Relaxed crystal structures

La3AlS6 (Cmc21), relaxed in r2SCAN+rVV10:
{"group": "Cmc2_1", "cell": {"a": 11.137, "b": 13.865, "c": 6.699}, "sites": [["La", "4a", 0, 0.1043, 0], ["La", "8b", 0.1857, 0.3983, 0.07], ["Al", "4a", 0, 0.3037, 0.6166], ["S", "4a", 0, 0.2841, 0.2827], ["S", "4a", 0, 0.4567, 0.744], ["S", "8b", 0.1596, 0.2391, 0.7747], ["S", "8b", 0.1606, 0.0219, 0.2862]]}

Tb3AlS6 (Cmc21), relaxed in r2SCAN+rVV10:
{"group": "Cmc2_1", "cell": {"a": 10.672, "b": 13.216, "c": 6.433}, "sites": [["Tb", "4a", 0, 0.0988, 0], ["Tb", "8b", 0.184, 0.4003, 0.09], ["Al", "4a", 0, 0.2992, 0.6284], ["S", "4a", 0, 0.2818, 0.2816], ["S", "4a", 0, 0.4583, 0.7667], ["S", "8b", 0.1626, 0.0305, 0.2942], ["S", "8b", 0.1644, 0.234, 0.8005]]}

Nd3InS6 (Pnnm), relaxed in r2SCAN+rVV10:
{"group": "Pnnm", "cell": {"a": 13.801, "b": 16.713, "c": 3.955}, "sites": [["Nd", "4g", 0.2474, 0.1046, 0], ["Nd", "4g", 0.3125, 0.8533, 0], ["Nd", "4g", 0.4578, 0.278, 0], ["In", "2a", 0, 0, 0], ["In", "2c", 0, 0.5, 0], ["S", "4g", 0.1098, 0.2514, 0], ["S", "4g", 0.1138, 0.8874, 0], ["S", "4g", 0.1825, 0.7135, 0], ["S", "4g", 0.1881, 0.4802, 0], ["S", "4g", 0.407, 0.5822, 0], ["S", "4g", 0.4781, 0.1027, 0]]}

NdBi3S6 (P21/m), relaxed in r2SCAN+rVV10:
{"group": "P2_1/m", "cell": {"a": 11.625, "b": 3.993, "c": 11.479, "beta": 105.96}, "sites": [["Nd", "2e", 0.1888, 0.25, 0.0404], ["Bi", "2e", 0.334, 0.25, 0.4316], ["Bi", "2e", 0.5916, 0.25, 0.1548], ["Bi", "2e", 0.9839, 0.25, 0.691], ["S", "2e", 0.1171, 0.25, 0.4701], ["S", "2e", 0.2529, 0.25, 0.8048], ["S", "2e", 0.5875, 0.25, 0.4104], ["S", "2e", 0.6134, 0.25, 0.9296], ["S", "2e", 0.7841, 0.25, 0.7603], ["S", "2e", 0.9621, 0.25, 0.1103]]}
